Relaxed point defects in MgGeO3 (Cmcm)

Each is one defect in a periodic cell, named by the atoms that it adds and removes. Nearby atoms may have rearranged, and its site needn't be the most stable one. Unless it was free, the lattice is the bulk crystal's, which may come from another functional.

One interstitial Zn atom (Ge24Mg24O72Zn, charge +2), loosely relaxed in r2SCAN:
121
Lattice="8.4284 0 -6.9308 8.4284 0 6.9308 0 -9.3411 -6.9308" pbc="T T T"
O 7.027 -8.094 -10.813
O 9.848 -8.114 -10.811
Ge 5.624 -9.336 -10.39
Ge 8.41 -9.308 -10.375
Ge 11.24 -9.317 -10.359
O 8.442 -5.901 -9.954
O 11.239 -8.553 -8.653
O 5.624 -8.538 -8.657
O 8.427 -8.546 -8.653
Mg 4.246 -7.047 -8.709
Mg 7.029 -7.079 -8.637
Mg 9.836 -7.104 -8.644
Mg 12.643 -7.103 -8.645
O 7.04 -3.883 -8.641
Mg 8.428 -2.424 -8.646
O 8.412 -5.913 -7.354
O 11.24 -5.947 -7.357
O 5.633 -5.894 -7.33
Ge 2.811 -9.076 -6.979
Ge 5.653 -9.306 -6.912
Ge 8.439 -9.324 -6.922
Ge 11.24 -9.332 -6.935
Ge 14.04 -9.325 -6.922
Ge 16.826 -9.307 -6.912
Ge 4.215 -4.684 -6.923
Ge 7.02 -4.66 -6.909
Ge 9.796 -4.749 -6.911
Ge 12.684 -4.749 -6.91
O 7.034 -8.092 -6.495
O 9.838 -8.106 -6.515
O 12.642 -8.106 -6.515
O 15.445 -8.093 -6.495
O 1.375 -8.048 -6.482
O 4.247 -8.048 -6.482
O 5.621 -3.425 -6.495
O 8.463 -3.447 -6.498
O 11.239 -3.746 -6.242
Mg 5.63 -6.891 -5.219
Mg 11.24 -6.912 -5.25
O 1.396 -5.455 -5.194
O 4.226 -5.454 -5.193
O 9.802 -5.507 -5.164
O 12.678 -5.507 -5.164
O 7.03 -5.436 -5.176
O 15.45 -5.436 -5.176
Mg 7.016 -2.23 -5.234
O 5.629 -0.766 -5.197
O 8.445 -0.774 -5.188
Mg 2.811 -6.865 -5.056
Mg 8.41 -6.934 -5.138
Mg 14.071 -6.934 -5.138
Mg 9.743 -2.226 -4.742
Mg 12.737 -2.226 -4.741
O 2.811 -3.493 -4.001
O 4.203 -8.113 -3.88
O 7.024 -8.094 -3.882
O 9.816 -8.089 -3.895
O 12.662 -8.089 -3.895
O 5.611 -3.435 -3.856
O 8.427 -3.447 -3.849
O 11.24 -3.418 -3.8
O 14.053 -3.447 -3.848
Ge 8.425 -9.336 -3.458
Ge 11.239 -9.269 -3.512
Ge 1.387 -4.69 -3.475
Ge 4.235 -4.69 -3.474
Ge 5.641 -9.306 -3.444
Ge 7.018 -4.665 -3.44
Ge 9.83 -4.706 -3.44
Ge 12.649 -4.706 -3.439
Ge 15.464 -4.665 -3.44
O 4.194 -1.204 -3.095
O 2.811 -5.895 -3.047
O 5.61 -5.9 -3.023
O 8.414 -5.904 -3.012
O 11.24 -5.904 -3.03
O 14.067 -5.903 -3.012
O 7.025 -1.218 -3.034
O 9.837 -1.205 -3.013
O 12.643 -1.205 -3.013
Mg 2.811 -2.466 -2.417
O 11.239 -8.444 -1.77
Mg 9.804 -7.048 -1.777
O 5.623 -8.545 -1.722
O 8.426 -8.538 -1.726
Mg 7.022 -7.079 -1.707
O 7.01 -3.882 -1.71
O 9.813 -3.903 -1.718
O 12.665 -3.904 -1.717
O 1.466 -3.84 -1.709
O 4.155 -3.84 -1.708
Mg 5.623 -2.424 -1.715
Mg 8.417 -2.43 -1.659
Mg 14.062 -2.43 -1.659
Mg 11.24 -2.471 -1.642
O 1.393 -1.088 -0.541
O 4.23 -1.087 -0.542
O 5.64 -5.913 -0.423
O 8.418 -5.894 -0.399
O 11.239 -5.897 -0.413
O 7.019 -1.22 -0.401
O 9.829 -1.234 -0.413
O 12.65 -1.235 -0.413
O 15.46 -1.22 -0.401
Ge 7.032 -4.66 0.022
Ge 9.835 -4.684 0.007
Zn 2.812 -2.148 0.011
O 5.589 -3.447 0.433
O 8.43 -3.424 0.436
O 11.239 -3.429 0.388
Mg 9.822 -2.222 1.627
Mg 12.657 -2.223 1.627
Mg 8.42 -6.892 1.712
Mg 7.035 -2.23 1.697
O 2.812 -0.837 1.68
O 5.607 -0.774 1.743
O 8.422 -0.765 1.734
O 11.24 -0.765 1.714
O 8.44 -3.435 3.074
O 9.856 -1.204 3.837
O 7.024 -1.218 3.897

One interstitial Zn atom (Ge24Mg24O72Zn), loosely relaxed in r2SCAN:
121
Lattice="8.4284 0 -6.9308 8.4284 0 6.9308 0 -9.3411 -6.9308" pbc="T T T"
O 9.86 -8.159 -10.818
O 7.041 -8.101 -10.835
Ge 5.617 -9.322 -10.41
Ge 8.406 -9.332 -10.375
O 8.432 -5.916 -9.95
O 11.239 -8.561 -8.656
O 5.628 -8.533 -8.697
O 8.442 -8.54 -8.665
O 7.022 -3.901 -8.652
Mg 7.047 -7.104 -8.609
Mg 9.835 -7.093 -8.617
Mg 12.644 -7.093 -8.619
O 5.644 -5.882 -7.358
O 8.438 -5.914 -7.343
O 11.239 -5.884 -7.338
Ge 2.811 -8.84 -7.099
Ge 8.457 -9.324 -6.928
Ge 11.24 -9.335 -6.937
Ge 14.021 -9.324 -6.928
Ge 4.213 -4.701 -6.907
Ge 7.023 -4.684 -6.913
Ge 9.808 -4.654 -6.922
O 7.047 -8.118 -6.529
O 9.852 -8.086 -6.544
O 12.627 -8.087 -6.544
O 15.431 -8.118 -6.529
O 1.244 -7.978 -6.536
O 4.378 -7.979 -6.536
O 5.6 -3.451 -6.485
O 8.385 -3.506 -6.444
O 11.239 -3.508 -6.418
Mg 11.239 -6.87 -5.301
Mg 7.012 -2.221 -5.328
Mg 5.636 -6.958 -5.234
Mg 8.432 -6.916 -5.196
Mg 14.045 -6.916 -5.196
O 1.4 -5.484 -5.179
O 4.22 -5.484 -5.18
O 7.008 -5.479 -5.176
O 15.469 -5.479 -5.175
O 9.827 -5.448 -5.185
O 12.651 -5.447 -5.185
O 8.431 -0.789 -5.179
Mg 2.81 -6.913 -4.954
O 11.239 -1.031 -4.939
Mg 9.732 -2.25 -4.727
Mg 12.746 -2.25 -4.728
O 9.794 -8.065 -3.971
O 12.685 -8.065 -3.97
O 4.189 -8.159 -3.887
O 7.008 -8.101 -3.904
O 2.81 -3.483 -3.94
O 5.613 -3.446 -3.868
O 8.423 -3.465 -3.839
O 11.238 -3.451 -3.806
O 14.055 -3.466 -3.84
Ge 11.239 -9.232 -3.553
Ge 8.432 -9.321 -3.48
Ge 1.383 -4.705 -3.465
Ge 4.237 -4.705 -3.465
Ge 7.023 -4.688 -3.454
Ge 15.456 -4.688 -3.454
Ge 5.643 -9.332 -3.445
Ge 9.833 -4.699 -3.441
Ge 12.643 -4.698 -3.441
Ge 11.239 -0.054 -3.399
O 4.16 -1.17 -3.118
O 2.81 -5.923 -3.038
O 5.617 -5.916 -3.021
O 8.424 -5.914 -3.034
O 11.238 -5.893 -3.046
O 14.053 -5.913 -3.034
O 6.991 -1.22 -3.038
O 9.753 -1.25 -2.922
O 12.725 -1.25 -2.922
Mg 2.81 -2.445 -2.261
O 11.239 -8.275 -1.918
Mg 5.657 -2.46 -1.877
O 8.422 -8.533 -1.766
Mg 9.752 -7.001 -1.816
Mg 12.726 -7.001 -1.818
O 5.608 -8.54 -1.734
Mg 7.003 -7.104 -1.678
O 1.432 -3.882 -1.745
O 4.188 -3.883 -1.746
O 7.026 -3.901 -1.722
O 9.824 -3.914 -1.703
O 12.652 -3.914 -1.704
Mg 11.238 -2.477 -1.597
Mg 8.432 -2.428 -1.638
Mg 14.045 -2.428 -1.635
O 1 -1.43 -0.597
O 4.62 -1.43 -0.595
O 5.611 -5.914 -0.413
O 8.405 -5.884 -0.425
O 11.239 -5.906 -0.413
O 7.148 -1.234 -0.404
O 9.862 -1.242 -0.384
O 12.616 -1.242 -0.384
O 15.329 -1.234 -0.404
Ge 4.242 -4.654 0.008
Ge 7.028 -4.684 0.018
Ge 9.836 -4.701 0.025
Ge 5.653 -0.053 -0.037
Ge 16.825 -0.052 -0.037
Zn 2.809 -1.669 0.104
O 11.239 -3.451 0.427
O 8.45 -3.45 0.446
O 5.665 -3.505 0.484
Mg 7.038 -2.222 1.604
Mg 8.411 -6.958 1.694
Mg 9.832 -2.215 1.673
Mg 12.647 -2.216 1.675
O 8.439 -0.766 1.735
O 14.04 -0.767 1.735
O 11.24 -0.748 1.702
O 5.62 -0.79 1.752
O 8.436 -3.445 3.063
O 9.89 -1.17 3.813
O 7.059 -1.219 3.893
Mg 8.392 -2.46 5.05

One interstitial Zn atom (Ge24Mg24O72Zn, charge +1, atomic moments summing to 0.9 μB), loosely relaxed in r2SCAN:
121
Lattice="8.4284 0 -6.9308 8.4284 0 6.9308 0 -9.3411 -6.9308" pbc="T T T"
O 7.034 -8.099 -10.827
O 9.855 -8.146 -10.813
Ge 5.622 -9.33 -10.403
Ge 8.403 -9.325 -10.374
O 8.431 -5.913 -9.956
O 11.238 -8.555 -8.652
O 5.625 -8.535 -8.682
O 8.439 -8.544 -8.658
O 7.024 -3.901 -8.652
Mg 7.041 -7.097 -8.62
Mg 9.832 -7.093 -8.61
Mg 12.645 -7.093 -8.611
O 5.638 -5.899 -7.351
O 8.435 -5.913 -7.346
O 11.239 -5.894 -7.34
Ge 2.811 -8.842 -7.049
Ge 8.453 -9.328 -6.925
Ge 11.24 -9.337 -6.94
Ge 14.025 -9.328 -6.924
Ge 4.212 -4.711 -6.918
Ge 7.021 -4.68 -6.916
Ge 9.805 -4.669 -6.923
O 7.041 -8.111 -6.518
O 9.847 -8.095 -6.53
O 12.631 -8.094 -6.53
O 15.437 -8.112 -6.518
O 1.289 -8.026 -6.507
O 4.332 -8.026 -6.506
O 5.601 -3.453 -6.494
O 8.402 -3.482 -6.471
O 11.239 -3.543 -6.396
Mg 11.239 -6.877 -5.298
Mg 7.012 -2.23 -5.306
Mg 5.638 -6.938 -5.217
Mg 8.429 -6.915 -5.187
Mg 14.049 -6.915 -5.186
O 1.399 -5.483 -5.184
O 4.222 -5.483 -5.184
O 7.016 -5.465 -5.18
O 9.824 -5.454 -5.185
O 12.654 -5.454 -5.185
O 15.463 -5.465 -5.18
O 8.431 -0.786 -5.181
O 11.239 -0.949 -5.043
Mg 2.81 -6.883 -4.914
Mg 9.738 -2.24 -4.737
Mg 12.741 -2.24 -4.737
O 2.81 -3.492 -3.965
O 4.194 -8.146 -3.882
O 7.015 -8.099 -3.897
O 9.808 -8.076 -3.936
O 12.669 -8.075 -3.935
O 5.615 -3.443 -3.867
O 8.425 -3.454 -3.845
O 14.053 -3.455 -3.846
O 11.239 -3.437 -3.815
Ge 11.238 -9.264 -3.558
Ge 8.426 -9.33 -3.473
Ge 1.38 -4.7 -3.469
Ge 4.24 -4.701 -3.469
Ge 7.025 -4.68 -3.454
Ge 15.455 -4.679 -3.454
Ge 5.646 -9.324 -3.443
Ge 9.832 -4.694 -3.448
Ge 12.645 -4.694 -3.448
Ge 11.239 -0.03 -3.404
O 11.239 -5.9 -3.05
O 4.167 -1.187 -3.116
O 2.81 -5.912 -3.034
O 5.619 -5.913 -3.026
O 8.425 -5.912 -3.039
O 14.053 -5.911 -3.039
O 7 -1.222 -3.03
O 9.787 -1.234 -2.956
O 12.69 -1.234 -2.956
Mg 2.81 -2.47 -2.316
O 11.239 -8.356 -1.857
Mg 9.768 -7.018 -1.857
Mg 12.71 -7.017 -1.858
O 8.424 -8.535 -1.752
Mg 5.646 -2.451 -1.826
Mg 16.831 -2.45 -1.827
O 5.61 -8.544 -1.727
Mg 7.009 -7.096 -1.69
O 1.438 -3.872 -1.742
O 4.183 -3.872 -1.742
O 7.024 -3.901 -1.722
O 9.824 -3.918 -1.713
O 12.653 -3.918 -1.714
Mg 8.429 -2.436 -1.65
Mg 11.239 -2.482 -1.604
Mg 14.047 -2.436 -1.648
O 1.092 -1.337 -0.591
O 4.529 -1.336 -0.591
O 5.615 -5.913 -0.416
O 8.412 -5.9 -0.42
O 11.239 -5.921 -0.424
O 7.117 -1.237 -0.401
O 9.852 -1.24 -0.398
O 12.626 -1.24 -0.398
O 15.36 -1.237 -0.401
Ge 4.245 -4.67 0.007
Ge 7.03 -4.681 0.015
Ge 9.838 -4.712 0.013
Ge 5.674 -0.034 -0.02
Ge 16.804 -0.034 -0.021
Zn 2.81 -1.759 0.079
O 8.449 -3.452 0.437
O 11.239 -3.458 0.409
O 5.648 -3.483 0.459
Mg 7.038 -2.23 1.625
Mg 8.411 -6.938 1.713
Mg 9.827 -2.23 1.653
Mg 12.651 -2.231 1.654
O 8.437 -0.769 1.735
O 11.239 -0.765 1.696
O 14.042 -0.77 1.736
O 5.619 -0.786 1.75
O 8.435 -3.442 3.064
O 9.882 -1.186 3.814
O 7.048 -1.222 3.901
